Relaxed surfaces of Gd2Ge2O7 (Fd-3m)

Miller indices refer to the conventional cell with roughly a = 10.0 Å. A slab's termination, or an adsorbate's site, needn't be the most stable one. Unless it was free, the lattice is the bulk crystal's, which may come from another functional.

A (331) slab (20 Gd, 20 Ge and 70 O atoms, net moment 0.8 μB), relaxed in r2SCAN with the first 43 atoms held:
110
Lattice="7.0747 0 0 3.5373 15.4189 0 0 0 27.3171" pbc="T T F"
Ge 3.537 5.681 11.535
Ge 7.075 5.681 11.535
Gd 5.306 13.39 11.535
Ge 8.843 13.39 11.535
O 5.306 4.952 11.707
O 3.183 12.254 12.167
O 7.429 12.254 12.167
O 1.769 2.517 12.281
O 5.306 2.029 12.396
O 3.892 7.222 12.624
O 6.72 7.222 12.624
Gd 3.537 0.812 12.683
Gd 7.075 0.812 12.683
Ge 5.306 8.521 12.683
Gd 8.843 8.521 12.683
O 3.892 9.82 12.741
O 6.72 9.82 12.741
O 5.306 15.013 12.97
O 8.843 14.525 13.085
O 3.183 4.788 13.198
O 7.429 4.788 13.198
O 5.306 12.09 13.659
Ge 1.769 3.652 13.83
Gd 5.306 3.652 13.83
Ge 3.537 11.361 13.83
Ge 7.075 11.361 13.83
O 8.843 10.632 14.002
O 3.183 2.516 14.463
O 7.429 2.516 14.463
O 5.306 8.198 14.576
O 1.769 7.709 14.691
O 3.183 12.903 14.92
O 7.429 12.903 14.92
O 3.892 0.081 15.036
O 6.72 0.081 15.036
Gd 3.537 6.492 14.978
Gd 7.075 6.492 14.978
Gd 5.306 14.202 14.978
Ge 8.843 14.202 14.978
O 5.306 5.275 15.265
O 1.769 4.787 15.38
O 3.892 10.468 15.493
O 6.72 10.468 15.493
O 1.768 6.191 7.644
O 5.298 6.562 7.815
Gd 3.549 5.05 8.192
Gd 7.055 5.061 8.195
O 5.305 3.684 8.279
O 1.77 3.379 8.532
O 3.808 8.893 8.756
O 6.79 8.889 8.757
O 5.306 0.372 8.86
Gd 8.85 7.796 9.135
O 5.307 14.965 9.082
Ge 5.292 7.832 9.176
Ge 3.537 0.099 9.453
Ge 7.075 0.099 9.452
O 3.861 6.552 9.927
O 6.748 6.553 9.93
O 5.306 11.892 10.022
O 8.841 12.318 10.039
O 3.24 1.628 10.287
O 7.372 1.629 10.286
Ge 1.769 3.02 10.29
Gd 5.307 3 10.284
Gd 3.563 10.61 10.315
Gd 7.045 10.613 10.33
O 3.225 4.143 10.512
O 7.387 4.143 10.512
O 8.84 9.38 10.703
O 5.308 8.86 10.844
O 7.366 14.564 10.931
O 10.32 14.564 10.93
O 1.77 6.382 11.422
O 5.306 2.413 15.95
Ge 5.306 9.407 16.004
Gd 8.843 9.515 16.014
Ge 3.558 1.635 16.132
Ge 7.054 1.635 16.131
O 1.768 0.939 16.333
O 3.849 8.19 16.685
O 6.763 8.189 16.685
O 8.844 13.781 16.835
Ge 1.769 4.387 17.106
O 3.173 3.229 17.209
O 7.439 3.228 17.209
O 5.307 13.515 17.164
Gd 5.306 4.338 17.366
O 3.147 5.665 17.529
O 7.465 5.664 17.53
O 5.306 10.396 17.609
O 3.941 0.775 17.727
O 6.671 0.776 17.727
Gd 3.536 12.264 17.711
Gd 7.077 12.264 17.712
O 8.844 10.846 17.801
Ge 3.628 7.324 18.24
Ge 6.985 7.324 18.24
Ge 8.844 14.965 18.207
O 5.306 6.473 18.401
O 8.843 7.838 18.447
Gd 5.306 15.284 18.398
O 7.407 14.103 19.022
O 10.282 14.103 19.021
Ge 5.306 9.949 19.371
O 3.929 8.551 19.524
O 6.681 8.551 19.525
Gd 8.844 9.798 19.686
O 3.862 11.019 19.724
O 6.752 11.019 19.724
